Relaxed structures: Fm-3m NaCl(100) on P-4m2 InGaP2(100) [zincblende (110)]

3 cells of NaCl(100) on 2 of InGaP2(100), with [011] along [010]; the film is strained by +1.5% and −3.0% in the plane and +0.5% along its normal. The learned potential PET-MAD placed the film on the substrate, for up to three pairs of terminations. DFT then relaxed up to 6 Å on each side of the interface, with the rest of the substrate held and the rest of the film rigid, and the same atoms of each slab alone.

The interface (21 Cl, 12 Ga, 12 In, 21 Na and 24 P atoms), relaxed in r2SCAN+rVV10:
90
Lattice="3.9847 0 0 0 11.4185 0 0 0 56" pbc="T T F"
P 3.98 1.449 7.073
P 3.98 7.159 7.073
Ga 1.989 2.497 7.768
Ga 1.989 8.206 7.768
In 0.002 0.016 9.21
In 0.002 5.725 9.21
P 1.992 4.179 9.385
P 1.992 9.888 9.385
P 0.002 1.523 11.294
P 0.002 7.232 11.294
Ga 1.995 2.837 11.359
Ga 1.995 8.547 11.359
In 0 0 13.317
P 1.992 4.161 13.317
In 0 5.709 13.317
P 1.992 9.87 13.317
P 0 1.548 15.31
Ga 1.992 2.855 15.31
P 0 7.257 15.31
Ga 1.992 8.564 15.31
In 0 0 17.302
P 1.992 4.161 17.302
In 0 5.709 17.302
P 1.992 9.87 17.302
P 0 1.548 19.294
Ga 1.992 2.855 19.294
P 0 7.257 19.294
Ga 1.992 8.564 19.294
In 0 0 21.287
P 1.992 4.161 21.287
In 0 5.709 21.287
P 1.992 9.87 21.287
P 0 1.548 23.279
Ga 1.992 2.855 23.279
P 0 7.257 23.279
Ga 1.992 8.564 23.279
P 1.992 4.182 25.243
In 3.984 5.745 25.3
P 1.992 9.85 25.27
In 0 11.401 25.268
Ga 1.992 2.851 27.206
P 3.984 1.552 27.255
P 3.984 7.299 27.343
Ga 1.992 8.63 27.331
In 3.984 5.363 28.94
In 3.983 11.229 29.062
P 1.991 3.954 29.262
P 1.991 9.767 29.387
Cl 3.982 1.173 31.645
Na 1.99 3.208 31.981
Cl 3.982 5.258 32.083
Na 1.99 7.153 32.205
Na 1.99 10.705 32.199
Cl 3.982 8.921 32.414
Cl 1.99 3.199 34.796
Na 3.982 1.319 34.93
Na 3.982 5.148 34.905
Cl 1.99 7.008 35.013
Na 3.982 8.926 35.044
Cl 1.99 10.891 34.965
Cl 3.982 1.327 37.747
Na 1.99 3.23 37.747
Cl 3.982 5.133 37.747
Na 1.99 7.036 37.747
Cl 3.982 8.939 37.747
Na 1.99 10.842 37.747
Na 3.982 1.327 40.537
Cl 1.99 3.23 40.537
Na 3.982 5.133 40.537
Cl 1.99 7.036 40.537
Na 3.982 8.939 40.537
Cl 1.99 10.842 40.537
Cl 3.982 1.327 43.327
Na 1.99 3.23 43.327
Cl 3.982 5.133 43.327
Na 1.99 7.036 43.327
Cl 3.982 8.939 43.327
Na 1.99 10.842 43.327
Na 0.007 1.333 46.133
Cl 1.992 3.231 46.103
Na 0.007 5.139 46.133
Cl 1.992 7.037 46.103
Na 0.007 8.945 46.133
Cl 1.992 10.843 46.103
Na 1.992 3.23 48.849
Na 1.992 7.036 48.849
Na 1.992 10.842 48.849
Cl 0 1.325 48.958
Cl 0 5.131 48.958
Cl 0 8.938 48.958

The strained slab of Fm-3m NaCl(100) alone (21 Cl and 21 Na atoms), relaxed in r2SCAN+rVV10:
42
Lattice="3.9847 0 0 0 11.4185 0 0 0 30.24" pbc="T T F"
Cl 0.004 1.326 6.703
Cl 0.004 5.135 6.706
Cl 0 8.938 6.704
Na 1.997 3.231 6.814
Na 2.005 7.037 6.813
Na 1.994 10.844 6.813
Na 3.983 1.325 9.513
Na 3.984 5.135 9.514
Na 3.984 8.938 9.514
Cl 1.993 3.229 9.552
Cl 1.991 7.036 9.552
Cl 1.992 10.841 9.552
Cl 3.984 1.328 12.326
Na 1.991 3.231 12.326
Cl 3.984 5.134 12.326
Na 1.991 7.037 12.326
Cl 3.984 8.94 12.326
Na 1.991 10.843 12.326
Na 3.984 1.328 15.116
Cl 1.991 3.231 15.116
Na 3.984 5.134 15.116
Cl 1.991 7.037 15.116
Na 3.984 8.94 15.116
Cl 1.991 10.843 15.116
Cl 3.984 1.328 17.906
Na 1.991 3.231 17.906
Cl 3.984 5.134 17.906
Na 1.991 7.037 17.906
Cl 3.984 8.94 17.906
Na 1.991 10.843 17.906
Na 0.009 1.333 20.713
Cl 1.994 3.232 20.682
Na 0.009 5.14 20.713
Cl 1.994 7.038 20.682
Na 0.009 8.946 20.713
Cl 1.994 10.844 20.682
Na 1.994 3.231 23.428
Na 1.994 7.037 23.428
Na 1.994 10.843 23.428
Cl 0.001 1.326 23.537
Cl 0.001 5.132 23.537
Cl 0.001 8.938 23.537

The interface (21 Cl, 12 Ga, 12 In, 21 Na and 24 P atoms), relaxed in r2SCAN+rVV10:
90
Lattice="3.9847 0 0 0 11.4185 0 0 0 56" pbc="T T F"
P 1.987 3.951 7.041
P 1.987 9.66 7.041
In 3.978 5.305 7.607
In 3.978 11.014 7.607
P 0.001 1.534 9.18
Ga 1.994 2.845 9.151
P 0.001 7.243 9.18
Ga 1.994 8.554 9.151
P 1.992 4.134 11.18
In 0.001 5.697 11.212
P 1.992 9.843 11.18
In 0.001 11.406 11.212
P 0 1.548 13.181
Ga 1.992 2.855 13.181
P 0 7.257 13.181
Ga 1.992 8.564 13.181
In 0 0 15.173
P 1.992 4.161 15.173
In 0 5.709 15.173
P 1.992 9.87 15.173
P 0 1.548 17.166
Ga 1.992 2.855 17.166
P 0 7.257 17.166
Ga 1.992 8.564 17.166
In 0 0 19.158
P 1.992 4.161 19.158
In 0 5.709 19.158
P 1.992 9.87 19.158
P 0 1.548 21.151
Ga 1.992 2.855 21.151
P 0 7.257 21.151
Ga 1.992 8.564 21.151
In 0 0 23.143
P 1.992 4.161 23.143
In 0 5.709 23.143
P 1.992 9.87 23.143
Ga 1.991 2.861 25.141
Ga 1.991 8.538 25.086
P 3.983 1.545 25.159
P 3.984 7.229 25.162
P 1.99 9.909 27.025
In 3.982 0.037 27.214
P 1.99 4.17 27.152
In 3.982 5.711 27.221
Ga 1.989 8.234 28.622
Ga 1.989 2.605 28.945
P 3.981 1.406 29.311
P 3.981 7.211 29.312
Cl 1.986 3.752 31.277
Na 3.977 5.725 31.872
Na 3.976 1.681 32.118
Cl 1.984 7.532 32.342
Na 3.976 9.398 32.268
Cl 1.984 11.262 32.29
Cl 3.974 1.855 34.906
Cl 3.974 5.541 34.879
Na 1.982 3.718 35.03
Na 1.982 7.499 35.006
Na 1.981 11.294 34.987
Cl 3.974 9.408 35.064
Na 3.974 1.797 37.778
Cl 1.981 3.7 37.778
Na 3.974 5.603 37.778
Cl 1.981 7.506 37.778
Na 3.974 9.409 37.778
Cl 1.981 11.312 37.778
Cl 3.974 1.797 40.568
Na 1.981 3.7 40.568
Cl 3.974 5.603 40.568
Na 1.981 7.506 40.568
Cl 3.974 9.409 40.568
Na 1.981 11.312 40.568
Na 3.974 1.797 43.357
Cl 1.981 3.7 43.357
Na 3.974 5.603 43.357
Cl 1.981 7.506 43.357
Na 3.974 9.409 43.357
Cl 1.981 11.312 43.357
Cl 3.976 1.797 46.133
Cl 3.976 5.604 46.133
Cl 3.976 9.41 46.133
Na 1.991 3.705 46.164
Na 1.991 7.512 46.164
Na 1.991 11.318 46.164
Na 3.976 1.797 48.88
Na 3.976 5.603 48.88
Na 3.976 9.409 48.88
Cl 1.983 3.698 48.988
Cl 1.983 7.504 48.988
Cl 1.983 11.31 48.988
